Relaxed structures from a DFT study of these cases:
- (cyclopentadienyl)tris(dimethylamido)hafnium adsorbed on a full inhibitor layer of acetic acid (bound by AcOH → C2H3O2* + ½ H2; 6.7 per nm²) on bare Cu(111)
- the reaction HfCp(NMe2)3 → C11H22HfN3* + H* (by C-H scission; HfCp(NMe2)3 = (cyclopentadienyl)tris(dimethylamido)hafnium) at a full inhibitor layer of acetic acid (bound by AcOH → C2H3O2* + ½ H2; 6.7 per nm²) on bare Cu(111)
- the reaction [C2H3O2]* + HfCp(NMe2)3 → NMe2* + [C2H3O2]Hf(C5H5)(NMe2)2* (HfCp(NMe2)3 = (cyclopentadienyl)tris(dimethylamido)hafnium) at a full inhibitor layer of acetic acid (bound by AcOH → C2H3O2* + ½ H2; 6.7 per nm²) on bare Cu(111)
- (cyclopentadienyl)tris(dimethylamido)hafnium adsorbed on a full inhibitor layer of acetic acid (bound by AcOH → C2H3O2* + ½ H2; 6.7 per nm²), less one molecule per cell, on bare Cu(111)
- the reaction HfCp(NMe2)3 → C11H22HfN3* + H* (by C-H scission; HfCp(NMe2)3 = (cyclopentadienyl)tris(dimethylamido)hafnium) at a full inhibitor layer of acetic acid (bound by AcOH → C2H3O2* + ½ H2; 6.7 per nm²), less one molecule per cell, on bare Cu(111)
- the reaction HfCp(NMe2)3 → Hf(C5H5)(NMe2)2* + NMe2* (HfCp(NMe2)3 = (cyclopentadienyl)tris(dimethylamido)hafnium) at a full inhibitor layer of acetic acid (bound by AcOH → C2H3O2* + ½ H2; 6.7 per nm²), less one molecule per cell, on bare Cu(111)
- the reaction [C2H3O2]* + HfCp(NMe2)3 → NMe2* + [C2H3O2]Hf(C5H5)(NMe2)2* (HfCp(NMe2)3 = (cyclopentadienyl)tris(dimethylamido)hafnium) at a full inhibitor layer of acetic acid (bound by AcOH → C2H3O2* + ½ H2; 6.7 per nm²), less one molecule per cell, on bare Cu(111)

They can include metastable forms and reference structures, such as a clean host or a free molecule. Learned potentials proposed many of the starting structures, and made any amorphous part.

A slab (C18Cu108H27O18), relaxed in r2SCAN+rVV10 with the first 54 atoms held:
171
Lattice="13.0813 0 0 -6.5407 11.3288 0 0 0 25" pbc="T T F"
Cu 2.907 0 6
Cu 7.267 0 6
Cu 11.628 0 6
Cu 0.727 1.259 6
Cu 5.087 1.259 6
Cu 9.448 1.259 6
Cu -1.454 2.518 6
Cu 2.907 2.518 6
Cu 7.267 2.518 6
Cu 0.727 3.776 6
Cu 5.087 3.776 6
Cu 9.448 3.776 6
Cu -1.454 5.035 6
Cu 2.907 5.035 6
Cu 7.267 5.035 6
Cu -3.634 6.294 6
Cu 0.727 6.294 6
Cu 5.087 6.294 6
Cu -1.454 7.553 6
Cu 2.907 7.553 6
Cu 7.267 7.553 6
Cu -3.634 8.811 6
Cu 0.727 8.811 6
Cu 5.087 8.811 6
Cu -5.814 10.07 6
Cu -1.453 10.07 6
Cu 2.907 10.07 6
Cu 1.454 0 8.056
Cu 5.814 0 8.056
Cu 10.174 0 8.056
Cu -0.727 1.259 8.056
Cu 3.634 1.259 8.056
Cu 7.994 1.259 8.056
Cu 1.454 2.518 8.056
Cu 5.814 2.518 8.056
Cu 10.174 2.518 8.056
Cu -0.727 3.776 8.056
Cu 3.634 3.776 8.056
Cu 7.994 3.776 8.056
Cu -2.907 5.035 8.056
Cu 1.454 5.035 8.056
Cu 5.814 5.035 8.056
Cu -0.727 6.294 8.056
Cu 3.634 6.294 8.056
Cu 7.994 6.294 8.056
Cu -2.907 7.553 8.056
Cu 1.454 7.553 8.056
Cu 5.814 7.553 8.056
Cu -5.087 8.811 8.056
Cu -0.727 8.811 8.056
Cu 3.634 8.811 8.056
Cu -2.907 10.07 8.056
Cu 1.454 10.07 8.056
Cu 5.814 10.07 8.056
Cu 6.515 1.244 10.075
Cu 10.889 1.239 10.084
Cu 0.018 2.499 10.126
Cu 4.343 2.495 10.141
Cu 8.728 2.505 10.085
Cu 2.164 3.741 10.089
Cu 6.543 3.74 10.081
Cu 10.887 3.779 10.12
Cu -0.016 5.007 10.123
Cu 4.368 5.019 10.082
Cu 8.697 5.002 10.099
Cu -2.18 6.279 10.078
Cu 2.159 6.293 10.094
Cu 6.524 6.285 10.129
Cu -0.008 7.537 10.059
Cu 8.695 7.558 10.089
Cu -2.206 8.806 10.136
Cu 2.191 8.797 10.087
Cu 4.349 10.034 10.117
Cu -0.034 10.053 10.063
Cu -6.517 11.306 10.13
Cu -2.21 11.315 10.141
Cu 2.183 11.305 10.09
Cu 2.176 1.25 10.162
Cu 4.353 7.534 10.156
Cu 6.533 8.793 10.162
Cu -4.375 10.052 10.181
Cu 2.899 5.036 12.015
Cu 9.443 6.255 12.018
Cu 0.72 8.819 12.023
Cu 0.708 11.281 12.029
Cu 11.601 0.004 12.074
Cu 9.48 1.235 12.123
Cu 7.301 2.434 12.074
Cu 11.615 2.49 12.076
Cu 5.121 3.753 12.094
Cu 7.274 4.977 12.115
Cu 0.708 6.296 12.108
Cu -1.447 7.53 12.078
Cu 5.111 1.249 12.169
Cu 0.682 1.262 12.213
Cu 2.926 2.553 12.197
Cu 0.705 3.781 12.174
Cu 9.449 3.767 12.185
Cu -1.506 4.993 12.186
Cu 5.024 6.282 12.187
Cu 2.847 7.528 12.17
Cu 7.27 7.48 12.178
Cu -3.623 8.757 12.201
Cu 5.053 8.81 12.183
Cu -1.44 10.048 12.163
Cu 7.232 10.036 12.233
Cu 2.874 10.067 12.169
Cu -3.651 11.323 12.193
O 8.356 1.631 13.816
O 6.273 4.193 13.796
O -0.344 7.147 13.772
O 1.144 4.337 14.046
O 2.781 0.162 14.129
O 5.441 1.131 14.107
O 3.103 3.242 14.095
O 7.699 7.012 14.089
O 2.509 7.646 14.112
O -3.456 8.169 14.104
O 5.048 8.925 14.14
O 2.334 9.888 14.072
O -1.04 10.211 14.077
O 0.842 1.298 14.172
O 9.239 3.65 14.192
O -1.575 5.327 14.176
O 4.958 5.961 14.177
O 7.09 9.832 14.206
C 8.742 2.578 14.593
C 2.201 3.952 14.624
C 5.676 5.026 14.577
C -0.893 6.295 14.565
C 5.488 0.002 14.665
C 1.825 0.727 14.724
C 8.741 7.458 14.654
C 2.394 8.77 14.666
C 6.06 9.356 14.751
C 2.409 4.431 16.034
C 5.891 4.803 16.042
H 2.734 5.474 15.967
C -0.668 6.535 16.024
C 8.572 2.327 16.061
H 9.429 6.066 16.072
C 8.958 7.053 16.088
C 1.898 0.751 16.226
H 6.963 4.84 16.24
H 0.408 6.533 16.204
C 2.274 8.807 16.166
C -0.962 11.293 16.167
H 9.056 1.383 16.315
H 7.507 2.211 16.267
H 5.545 3.798 16.294
H -1.041 7.53 16.273
C 6.011 9.324 16.256
H 1.216 8.896 16.421
H 0.074 11.081 16.443
H 2.696 1.438 16.515
H 3.176 3.851 16.539
H -1.589 10.487 16.548
H 5.281 0.917 16.6
H 1.471 4.394 16.585
H 5.367 5.547 16.637
H -1.155 5.776 16.631
H 8.007 6.971 16.61
H -3.462 7.753 16.594
H 2.67 7.895 16.609
H 5.435 8.463 16.593
H 2.793 9.68 16.559
H 5.505 10.23 16.601
H -4.373 11.089 16.591
H 0.958 1.082 16.663
H 8.987 3.14 16.651
H 7.013 9.313 16.678

A slab (C29Cu108H50HfN3O18), relaxed in r2SCAN+rVV10 with the first 54 atoms held:
209
Lattice="13.0813 0 0 -6.5407 11.3288 0 0 0 30" pbc="T T F"
Cu 2.907 0 6
Cu 7.267 0 6
Cu 11.628 0 6
Cu 0.727 1.259 6
Cu 5.087 1.259 6
Cu 9.448 1.259 6
Cu -1.454 2.518 6
Cu 2.907 2.518 6
Cu 7.267 2.518 6
Cu 0.727 3.776 6
Cu 5.087 3.776 6
Cu 9.448 3.776 6
Cu -1.454 5.035 6
Cu 2.907 5.035 6
Cu 7.267 5.035 6
Cu -3.634 6.294 6
Cu 0.727 6.294 6
Cu 5.087 6.294 6
Cu -1.454 7.553 6
Cu 2.907 7.553 6
Cu 7.267 7.553 6
Cu -3.634 8.811 6
Cu 0.727 8.811 6
Cu 5.087 8.811 6
Cu -5.814 10.07 6
Cu -1.453 10.07 6
Cu 2.907 10.07 6
Cu 1.454 0 8.056
Cu 5.814 0 8.056
Cu 10.174 0 8.056
Cu -0.727 1.259 8.056
Cu 3.634 1.259 8.056
Cu 7.994 1.259 8.056
Cu 1.454 2.518 8.056
Cu 5.814 2.518 8.056
Cu 10.174 2.518 8.056
Cu -0.727 3.776 8.056
Cu 3.634 3.776 8.056
Cu 7.994 3.776 8.056
Cu -2.907 5.035 8.056
Cu 1.454 5.035 8.056
Cu 5.814 5.035 8.056
Cu -0.727 6.294 8.056
Cu 3.634 6.294 8.056
Cu 7.994 6.294 8.056
Cu -2.907 7.553 8.056
Cu 1.454 7.553 8.056
Cu 5.814 7.553 8.056
Cu -5.087 8.811 8.056
Cu -0.727 8.811 8.056
Cu 3.634 8.811 8.056
Cu -2.907 10.07 8.056
Cu 1.454 10.07 8.056
Cu 5.814 10.07 8.056
Cu -0.008 7.539 10.049
Cu 6.509 1.241 10.068
Cu 10.892 1.243 10.056
Cu 0.009 2.497 10.135
Cu 8.742 2.497 10.092
Cu 2.163 3.741 10.089
Cu 6.541 3.745 10.081
Cu 10.891 3.771 10.137
Cu -0.018 5.004 10.123
Cu 4.369 5.016 10.08
Cu 8.695 4.998 10.097
Cu -2.181 6.277 10.07
Cu 2.16 6.291 10.082
Cu 6.522 6.286 10.127
Cu 4.354 7.54 10.144
Cu 8.693 7.562 10.089
Cu -2.211 8.809 10.131
Cu 2.19 8.807 10.087
Cu 4.349 10.041 10.139
Cu -0.037 10.053 10.057
Cu -6.528 11.309 10.138
Cu -2.208 11.318 10.146
Cu 2.199 11.311 10.114
Cu 2.178 1.251 10.159
Cu 4.347 2.498 10.154
Cu 6.528 8.796 10.165
Cu -4.376 10.055 10.179
Cu 7.292 2.44 12.038
Cu 2.899 5.037 12.007
Cu 9.444 6.256 12.004
Cu 0.71 8.82 12.015
Cu 0.709 11.278 12.018
Cu 11.591 0.009 12.099
Cu 11.614 2.491 12.113
Cu 5.133 3.761 12.115
Cu 7.261 4.982 12.124
Cu 0.709 6.291 12.083
Cu -1.455 7.528 12.055
Cu 2.843 7.536 12.129
Cu 9.477 1.236 12.179
Cu 0.719 1.262 12.2
Cu 5.11 1.25 12.193
Cu 2.931 2.568 12.201
Cu 0.703 3.789 12.18
Cu 9.436 3.788 12.193
Cu -1.508 4.997 12.2
Cu 5.021 6.289 12.161
Cu 7.267 7.48 12.173
Cu -3.631 8.759 12.207
Cu 5.049 8.818 12.202
Cu -1.439 10.048 12.161
Cu 7.227 10.042 12.224
Cu 2.848 10.051 12.232
Cu -3.642 11.317 12.192
H 10.969 1.249 13.089
O -0.318 7.174 13.742
O 8.206 1.704 13.818
O 6.204 4.224 13.901
O 2.799 0.134 14.147
O 3.068 3.218 14.13
O 1.065 4.238 14.116
O 4.878 6.01 14.145
O 7.667 7.004 14.103
O 2.512 7.578 14.062
O -3.46 8.116 14.119
O -1.05 10.182 14.089
O 5.402 1.103 14.155
O 0.86 1.261 14.183
O 9.196 3.667 14.241
O -1.573 5.392 14.228
O 5.109 8.854 14.198
O 2.463 9.824 14.228
O 7.123 9.825 14.216
C 8.535 2.666 14.592
C 5.584 5.092 14.607
C -0.87 6.365 14.567
C 8.753 7.37 14.641
C 1.852 0.704 14.735
C 2.144 3.889 14.668
C 2.493 8.655 14.708
C -1.078 11.294 14.688
C 6.155 9.246 14.769
H 11.779 0.688 14.904
H -0.55 2.638 15.254
C 11.189 0.68 15.818
H -1.892 3.648 15.812
H 9.471 5.797 15.815
C 8.044 2.529 16.001
H 6.956 2.584 15.956
H 2.855 5.342 16.002
C -0.604 6.669 16.012
C 9.052 6.792 16.001
H 4.045 11.135 16.041
C -1.167 2.889 16.118
C 2.368 4.367 16.081
C 5.725 4.977 16.1
C 1.923 0.74 16.24
H 0.472 6.603 16.169
H -0.904 7.701 16.208
C 2.505 8.526 16.213
C -1.017 11.214 16.195
C 6.256 9.025 16.265
H 8.3 1.538 16.367
H 5.332 4.012 16.423
H 6.784 5.009 16.353
H 2.867 1.199 16.537
H -3.3 7.398 16.536
H 2.649 7.489 16.509
H -1.815 10.555 16.54
H -0.065 10.764 16.486
N 11.196 1.699 16.615
H 3.024 3.691 16.626
H 1.421 4.493 16.603
H 5.192 5.782 16.602
H 8.139 6.681 16.585
H 5.647 8.172 16.563
H 1.565 8.895 16.626
H 7.295 8.876 16.553
H 3.321 9.125 16.615
H -4.625 11.044 16.617
H 5.424 0.869 16.652
H 1.09 1.299 16.662
H 8.442 3.306 16.654
H -1.126 5.982 16.673
H 5.898 9.92 16.782
H -0.527 3.287 16.908
H 2.179 10.978 17.258
H -3.002 5.274 17.896
C 2.431 11.236 18.274
H -1.59 4.349 18.422
H 4.283 10.046 18.643
H -0.106 0.241 18.66
Hf 10.529 1.835 18.722
C -2.579 4.703 18.73
H 7.365 1.329 18.82
H 7.837 4.631 18.753
C 3.542 10.744 19.006
C 8.252 0.785 19.108
H 1.204 1.306 19.148
N 9.636 3.593 19.113
C 0.213 0.937 19.442
N -0.731 2.029 19.594
C 8.356 4.095 19.56
H -2.424 5.392 19.572
H 7.712 3.285 19.896
C 10.048 -0.001 20.296
H 0.661 3.431 20.333
H 0.332 0.367 20.377
C 8.92 0.853 20.354
H 8.481 4.802 20.391
C -0.292 2.959 20.612
H -1.03 3.746 20.764
H 4.224 11.165 21.087
H 8.63 1.457 21.201
H -0.134 2.453 21.576

A slab (C29Cu108H50HfN3O18), relaxed in r2SCAN+rVV10 with the first 54 atoms held:
209
Lattice="13.0813 0 0 -6.5407 11.3288 0 0 0 30" pbc="T T F"
Cu 2.907 0 6
Cu 7.267 0 6
Cu 11.628 0 6
Cu 0.727 1.259 6
Cu 5.087 1.259 6
Cu 9.448 1.259 6
Cu -1.454 2.518 6
Cu 2.907 2.518 6
Cu 7.267 2.518 6
Cu 0.727 3.776 6
Cu 5.087 3.776 6
Cu 9.448 3.776 6
Cu -1.454 5.035 6
Cu 2.907 5.035 6
Cu 7.267 5.035 6
Cu -3.634 6.294 6
Cu 0.727 6.294 6
Cu 5.087 6.294 6
Cu -1.454 7.553 6
Cu 2.907 7.553 6
Cu 7.267 7.553 6
Cu -3.634 8.811 6
Cu 0.727 8.811 6
Cu 5.087 8.811 6
Cu -5.814 10.07 6
Cu -1.453 10.07 6
Cu 2.907 10.07 6
Cu 1.454 0 8.056
Cu 5.814 0 8.056
Cu 10.174 0 8.056
Cu -0.727 1.259 8.056
Cu 3.634 1.259 8.056
Cu 7.994 1.259 8.056
Cu 1.454 2.518 8.056
Cu 5.814 2.518 8.056
Cu 10.174 2.518 8.056
Cu -0.727 3.776 8.056
Cu 3.634 3.776 8.056
Cu 7.994 3.776 8.056
Cu -2.907 5.035 8.056
Cu 1.454 5.035 8.056
Cu 5.814 5.035 8.056
Cu -0.727 6.294 8.056
Cu 3.634 6.294 8.056
Cu 7.994 6.294 8.056
Cu -2.907 7.553 8.056
Cu 1.454 7.553 8.056
Cu 5.814 7.553 8.056
Cu -5.087 8.811 8.056
Cu -0.727 8.811 8.056
Cu 3.634 8.811 8.056
Cu -2.907 10.07 8.056
Cu 1.454 10.07 8.056
Cu 5.814 10.07 8.056
Cu 6.502 1.245 10.067
Cu 10.902 1.258 10.058
Cu 0.025 2.5 10.136
Cu 8.744 2.501 10.095
Cu 2.161 3.741 10.1
Cu 6.536 3.75 10.077
Cu 10.88 3.784 10.129
Cu -0.017 5.003 10.14
Cu 4.362 5.013 10.082
Cu 8.694 4.999 10.105
Cu -2.174 6.279 10.081
Cu 2.15 6.289 10.087
Cu 6.522 6.283 10.128
Cu -0.005 7.548 10.072
Cu 4.354 7.531 10.118
Cu 8.697 7.554 10.088
Cu -2.207 8.803 10.135
Cu 2.188 8.821 10.083
Cu -0.031 10.049 10.067
Cu 4.362 10.04 10.079
Cu -6.524 11.311 10.148
Cu -2.209 11.315 10.144
Cu 2.177 11.321 10.077
Cu 2.182 1.251 10.158
Cu 4.347 2.495 10.157
Cu 6.542 8.796 10.152
Cu -4.378 10.05 10.178
Cu 7.283 2.455 12.026
Cu 2.886 5.051 12.026
Cu 9.448 6.246 12.017
Cu 0.698 11.3 12.015
Cu 11.607 0.024 12.086
Cu -1.451 2.523 12.068
Cu 5.124 3.758 12.112
Cu 7.266 4.981 12.128
Cu 0.708 6.294 12.119
Cu -1.438 7.527 12.09
Cu 2.863 7.516 12.104
Cu 0.711 8.84 12.056
Cu 5.058 8.788 12.118
Cu -1.448 10.04 12.149
Cu 5.097 1.244 12.206
Cu 0.694 1.269 12.217
Cu 9.494 1.253 12.159
Cu 2.925 2.566 12.197
Cu 0.718 3.799 12.229
Cu 9.447 3.763 12.232
Cu -1.505 5 12.204
Cu 5.015 6.277 12.164
Cu 7.269 7.475 12.171
Cu -3.635 8.75 12.193
Cu 2.903 10.116 12.155
Cu -3.66 11.313 12.181
Cu 7.213 10.031 12.252
H 10.249 0.006 13.076
O 2.167 8.801 13.585
O 8.122 1.685 13.754
O 6.208 4.226 13.895
O -0.241 7.04 13.865
O 2.742 0.016 14.129
O 3.096 3.124 14.137
O 7.636 7.062 14.116
O -3.507 8.205 14.114
O 4.927 8.84 14.08
O -1.034 10.138 14.061
O 5.35 1.051 14.176
O 0.855 1.229 14.205
O 1.122 4.198 14.203
O -1.636 5.33 14.216
O 4.873 5.997 14.17
O 9.155 3.584 14.32
O 6.928 9.821 14.271
C 8.476 2.575 14.604
C 5.591 5.078 14.618
C -0.902 6.255 14.626
C 1.81 0.592 14.737
C 2.18 3.754 14.73
C 8.701 7.48 14.657
C 5.916 9.248 14.742
C -1.099 11.236 14.689
H 11.686 0.768 14.792
C 2.238 8.916 14.888
H 1.818 6.853 15.16
H -0.553 2.672 15.274
H 3.488 7.313 15.417
O 2.168 9.998 15.465
C 2.455 7.617 15.604
C 11.162 0.69 15.745
H -1.983 3.599 15.753
H 9.373 5.977 15.93
C 7.997 2.309 15.999
H 6.908 2.353 15.968
H 4.06 11.117 15.964
C -1.226 2.894 16.105
C 5.758 4.938 16.106
C -0.741 6.477 16.106
C 8.98 6.991 16.054
C 1.862 0.529 16.241
C 2.383 4.028 16.204
C 5.863 8.977 16.228
C -1.042 11.115 16.192
H 8.264 1.287 16.274
H 6.823 4.991 16.338
H 2.726 5.058 16.318
H -0.693 7.545 16.316
H 5.4 3.954 16.413
H 0.207 6.028 16.409
H 6.179 7.941 16.369
H -3.356 7.61 16.548
H -1.798 10.394 16.508
H -0.06 10.72 16.464
H -4.569 10.815 16.545
H 2.747 1.068 16.585
N 11.189 1.667 16.58
H 3.135 3.362 16.62
H 5.214 5.715 16.639
H 8.068 6.935 16.646
H 4.837 9.055 16.59
H 5.329 0.747 16.676
H 0.97 0.967 16.685
H 8.389 3.031 16.712
H 1.442 3.923 16.745
H -1.547 6.006 16.662
H 2.265 7.719 16.673
H 6.532 9.633 16.784
H -0.658 3.338 16.924
H 2.587 10.456 17.377
H 9.318 4.85 17.739
H -2.155 4.259 18.16
C 2.832 10.805 18.377
C 9.922 4.445 18.559
Hf 10.548 1.679 18.729
H 4.889 10.011 18.712
H 7.343 3.857 18.827
H 0.122 0.437 18.878
H 7.544 0.587 18.952
H 1.246 1.781 19.04
N 9.332 3.231 19.11
C 4.039 10.565 19.085
C 8.527 0.229 19.219
H 10.023 5.225 19.326
C 0.357 1.316 19.485
N -0.757 2.246 19.524
C 8.011 3.504 19.626
H 0.406 3.967 19.902
H 7.57 2.614 20.068
C -0.431 3.401 20.336
C 9.208 0.465 20.439
H -1.286 4.071 20.425
H 8.045 4.29 20.393
C 3.935 11.168 20.362
H 0.629 0.968 20.494
H 4.692 11.169 21.131
H 8.837 1.03 21.281
H -0.13 3.101 21.35

A slab (C18Cu108H27O18), relaxed in r2SCAN+rVV10 with the first 54 atoms held:
171
Lattice="13.0813 0 0 -6.5407 11.3288 0 0 0 25" pbc="T T F"
Cu 2.907 0 6
Cu 7.267 0 6
Cu 11.628 0 6
Cu 0.727 1.259 6
Cu 5.087 1.259 6
Cu 9.448 1.259 6
Cu -1.454 2.518 6
Cu 2.907 2.518 6
Cu 7.267 2.518 6
Cu 0.727 3.776 6
Cu 5.087 3.776 6
Cu 9.448 3.776 6
Cu -1.454 5.035 6
Cu 2.907 5.035 6
Cu 7.267 5.035 6
Cu -3.634 6.294 6
Cu 0.727 6.294 6
Cu 5.087 6.294 6
Cu -1.454 7.553 6
Cu 2.907 7.553 6
Cu 7.267 7.553 6
Cu -3.634 8.811 6
Cu 0.727 8.811 6
Cu 5.087 8.811 6
Cu -5.814 10.07 6
Cu -1.453 10.07 6
Cu 2.907 10.07 6
Cu 1.454 0 8.056
Cu 5.814 0 8.056
Cu 10.174 0 8.056
Cu -0.727 1.259 8.056
Cu 3.634 1.259 8.056
Cu 7.994 1.259 8.056
Cu 1.454 2.518 8.056
Cu 5.814 2.518 8.056
Cu 10.174 2.518 8.056
Cu -0.727 3.776 8.056
Cu 3.634 3.776 8.056
Cu 7.994 3.776 8.056
Cu -2.907 5.035 8.056
Cu 1.454 5.035 8.056
Cu 5.814 5.035 8.056
Cu -0.727 6.294 8.056
Cu 3.634 6.294 8.056
Cu 7.994 6.294 8.056
Cu -2.907 7.553 8.056
Cu 1.454 7.553 8.056
Cu 5.814 7.553 8.056
Cu -5.087 8.811 8.056
Cu -0.727 8.811 8.056
Cu 3.634 8.811 8.056
Cu -2.907 10.07 8.056
Cu 1.454 10.07 8.056
Cu 5.814 10.07 8.056
Cu 6.508 1.244 10.074
Cu 10.892 1.246 10.08
Cu 0.021 2.499 10.136
Cu 4.342 2.494 10.146
Cu 8.726 2.511 10.082
Cu 2.163 3.74 10.095
Cu 6.539 3.744 10.083
Cu 10.882 3.777 10.121
Cu -0.016 5.005 10.128
Cu 4.362 5.014 10.083
Cu 8.695 5.004 10.106
Cu -2.178 6.28 10.082
Cu 2.152 6.288 10.096
Cu 6.522 6.284 10.127
Cu -0.007 7.547 10.079
Cu 4.355 7.533 10.124
Cu 8.698 7.554 10.091
Cu -2.207 8.802 10.14
Cu 2.178 8.804 10.071
Cu -0.029 10.049 10.075
Cu 4.359 10.044 10.087
Cu -6.51 11.307 10.135
Cu -2.211 11.314 10.138
Cu 2.176 11.317 10.08
Cu 2.177 1.25 10.164
Cu 6.542 8.795 10.153
Cu -4.375 10.048 10.184
Cu 2.886 5.043 12.033
Cu 9.444 6.255 12.026
Cu 0.713 11.296 12.035
Cu 11.61 0.012 12.069
Cu 9.486 1.24 12.117
Cu 7.288 2.447 12.063
Cu 11.619 2.493 12.082
Cu 5.116 3.755 12.097
Cu 7.264 4.984 12.127
Cu 0.707 6.29 12.126
Cu -1.437 7.526 12.1
Cu 2.862 7.512 12.123
Cu 0.711 8.831 12.075
Cu 5.056 8.806 12.127
Cu 2.911 10.114 12.112
Cu 5.102 1.244 12.18
Cu 0.689 1.262 12.23
Cu 2.927 2.558 12.201
Cu 0.711 3.786 12.196
Cu 9.44 3.766 12.198
Cu -1.505 4.988 12.174
Cu 5.011 6.287 12.173
Cu 7.266 7.477 12.173
Cu -3.626 8.748 12.205
Cu -1.445 10.045 12.151
Cu -3.655 11.314 12.185
Cu 7.222 10.028 12.258
O 2.192 8.859 13.535
O 8.272 1.628 13.755
O 6.233 4.217 13.818
O -0.288 7.039 13.839
O -0.996 10.185 14.045
O 2.756 0.051 14.116
O 5.406 1.099 14.12
O 3.088 3.156 14.121
O 1.135 4.266 14.104
O -1.635 5.283 14.15
O 7.648 7.039 14.091
O -3.504 8.192 14.115
O 4.923 8.913 14.062
O 0.859 1.252 14.193
O 9.204 3.606 14.206
O 4.898 5.974 14.172
O 6.956 9.821 14.243
C 8.677 2.537 14.575
C 5.61 5.035 14.587
C -0.946 6.227 14.588
C 1.813 0.621 14.729
C 2.155 3.795 14.684
C 8.673 7.51 14.669
C 5.9 9.348 14.734
C -1.041 11.293 14.661
C 2.257 9.011 14.864
H 1.753 6.97 15.17
H 3.447 7.365 15.407
O 2.204 10.099 15.395
C 2.428 7.713 15.593
C 8.483 2.234 16.025
C 5.774 4.802 16.057
C -0.849 6.451 16.066
C 8.83 7.182 16.128
C 1.873 0.552 16.23
H 8.859 1.23 16.228
H 7.409 2.215 16.22
C 2.263 4.044 16.166
H 9.148 6.138 16.196
C 5.74 9.285 16.228
C -0.944 11.216 16.158
H 5.454 3.783 16.283
H 6.835 4.876 16.3
H 2.49 5.101 16.324
H -0.921 7.517 16.28
H 0.133 6.11 16.396
H 0.068 10.894 16.414
H 5.572 8.245 16.514
H 4.844 9.844 16.508
H -1.643 10.462 16.519
H -4.497 10.846 16.524
H 5.383 0.851 16.616
H 2.732 1.133 16.569
H 3.052 3.444 16.609
H 1.306 3.829 16.642
H 5.201 5.519 16.64
H -1.612 5.886 16.594
H 7.872 7.274 16.638
H -3.503 7.817 16.595
H 0.962 0.937 16.683
H 8.968 2.978 16.652
H 2.255 7.846 16.659
H 6.609 9.681 16.746
